Relaxed surfaces of ZrSn2O6 (P-31m)

Miller indices refer to the conventional cell with roughly a = 5.3 Å, c = 4.6 Å. A slab's termination, or an adsorbate's site, needn't be the most stable one. Unless it was free, the lattice is the bulk crystal's, which may come from another functional.

A (10-11) slab (24 O, 8 Sn and 4 Zr atoms), relaxed in r2SCAN:
36
Lattice="5.2665 0 0 2.6332 6.4629 0 0 0 27.3103" pbc="T T F"
O 6.851 6.007 7.519
O 3.683 2.356 7.991
Sn 2.775 0.614 8.319
O 4.437 5.138 8.465
O 0.943 1.28 8.769
Zr 5.15 3.217 8.917
Sn 2.664 5.843 9.181
O 1.805 4.007 9.638
O 3.587 0.249 10.168
O 4.379 2.991 10.754
O 3.526 5.651 11.104
Sn 2.612 3.836 11.506
O 1.73 1.964 11.77
Zr 2.626 0.044 11.994
O 6.132 4.579 12.293
Sn 5.266 2.735 12.612
O 4.402 0.876 12.87
O 3.509 3.523 13.338
O 4.391 6.235 13.973
O 6.131 2.42 14.441
Sn 5.267 0.56 14.698
O 7.034 5.179 15.018
Zr 2.641 3.252 15.316
O 3.536 1.332 15.54
Sn 5.288 5.922 15.805
O 4.373 4.107 16.206
O 0.887 0.305 16.557
O 1.679 3.047 17.142
O 6.095 5.751 17.672
Sn 5.236 3.916 18.13
Zr 0.116 0.079 18.393
O 4.323 2.015 18.541
O 3.463 4.62 18.845
Sn 2.491 2.681 18.992
O 1.584 0.94 19.32
O 6.315 3.751 19.792

A (10-12) slab (30 O, 10 Sn and 5 Zr atoms), relaxed in r2SCAN:
45
Lattice="5.2665 0 0 0 10.2066 0 0 0 25.1536" pbc="T T F"
O 2.237 0.948 7.239
O 2.868 4.58 7.671
Sn 2.459 2.7 8.074
O 4.12 8.871 8.144
O 1.602 7.977 8.666
Zr 2.722 6.264 8.752
Sn 2.614 9.933 8.842
O 0.7 2.949 8.858
O 3.481 1.606 9.472
O 4.52 6.515 9.532
Sn 5.206 8.547 9.784
O 0.876 0.167 9.896
O 1.813 5.346 10.269
Zr 5.257 2.085 10.445
O 3.436 8.963 10.776
O 4.358 4.002 10.915
Sn 0.031 5.811 11.288
O 0.855 7.682 11.454
O 1.759 2.639 11.57
Sn 2.665 4.452 11.982
O 3.548 6.292 12.245
O 4.342 1.169 12.254
Zr 2.633 8.185 12.577
O 0.925 4.994 12.9
O 1.718 10.077 12.908
Sn 2.601 1.71 13.171
O 3.508 3.524 13.584
O 4.411 8.687 13.699
Sn 5.236 0.352 13.866
O 0.908 2.161 14.239
O 1.83 7.406 14.378
Zr 0.01 4.078 14.708
O 3.453 0.817 14.885
O 4.391 5.995 15.258
Sn 0.06 7.823 15.37
O 0.746 9.854 15.622
O 1.785 4.557 15.682
O 4.566 3.213 16.295
Sn 2.653 6.436 16.311
Zr 2.544 10.106 16.401
O 3.664 8.392 16.488
O 1.147 7.499 17.009
Sn 2.807 3.463 17.08
O 2.399 1.582 17.482
O 3.029 5.215 17.914

A (11-20) slab (24 O, 8 Sn and 4 Zr atoms), relaxed in r2SCAN:
36
Lattice="4.579 0 0 0 9.1218 0 0 0 24.668" pbc="T T F"
O 1.63 4.561 7.25
O 1.064 1.529 7.578
O 1.064 7.592 7.578
Sn 2.144 3.011 8.361
Sn 2.144 6.111 8.361
Zr 0.202 0 8.474
O 3.329 1.562 9.197
O 3.406 4.561 9.231
O 3.329 7.56 9.197
O 1.2 0 10.208
O 1.168 3.039 10.164
O 1.168 6.083 10.164
Sn 2.343 1.54 11.01
Zr 4.528 4.561 10.994
Sn 2.343 7.582 11.01
O 3.423 0 11.835
O 3.381 3.04 11.93
O 3.381 6.082 11.93
O 1.198 1.521 12.738
O 1.198 7.601 12.738
O 1.156 4.561 12.833
Zr 0.051 0 13.674
Sn 2.236 3.021 13.658
Sn 2.236 6.101 13.658
O 3.411 1.522 14.504
O 3.379 4.561 14.46
O 3.411 7.6 14.504
O 1.173 0 15.437
O 1.25 2.999 15.471
O 1.25 6.123 15.471
Zr 4.377 4.561 16.194
Sn 2.435 1.55 16.307
Sn 2.435 7.572 16.307
O 3.515 3.032 17.09
O 3.515 6.09 17.09
O 2.949 0 17.418

A (2-1-12) slab (36 O, 12 Sn and 6 Zr atoms), relaxed in r2SCAN:
54
Lattice="6.9787 0 0 0 9.1218 0 0 0 26.4363" pbc="T T F"
O 6.271 0 7.592
O 1.6 1.432 8.603
O 1.6 7.69 8.603
Sn 6.611 1.438 8.922
Sn 6.611 7.684 8.922
Zr 2.886 0 8.991
O 4.519 1.555 9.104
O 4.519 7.567 9.104
O 4.091 4.561 9.228
O 6.559 3.133 10.045
O 6.559 5.989 10.045
O 6.58 0 10.42
Sn 4.446 3.068 10.449
Sn 4.446 6.054 10.449
Zr 0.954 4.561 10.798
O 2.373 3.046 10.925
O 2.373 6.075 10.925
O 2.451 0 11.001
O 4.549 1.579 11.96
O 4.599 4.561 11.977
O 4.549 7.543 11.96
Sn 2.522 1.567 12.322
Sn 2.522 7.555 12.322
Zr 5.934 0 12.405
O 0.478 1.539 12.671
O 0.411 4.561 12.707
O 0.478 7.583 12.671
O 2.641 0 13.73
O 2.574 3.022 13.765
O 2.574 6.1 13.765
Zr 4.097 4.561 14.031
Sn 0.53 2.994 14.114
Sn 0.53 6.128 14.114
O 5.431 0 14.459
O 5.481 2.982 14.476
O 5.481 6.14 14.476
O 0.601 4.561 15.435
O 0.678 1.515 15.511
O 0.678 7.607 15.511
Zr 2.098 0 15.638
Sn 5.584 1.493 15.988
O 3.45 4.561 16.017
Sn 5.584 7.629 15.988
O 3.471 1.428 16.391
O 3.471 7.694 16.391
O 5.939 0 17.209
O 5.512 3.006 17.332
O 5.512 6.115 17.332
Zr 0.166 4.561 17.446
Sn 3.42 3.123 17.514
Sn 3.42 5.999 17.514
O 1.452 3.129 17.833
O 1.452 5.993 17.833
O 3.759 4.561 18.845
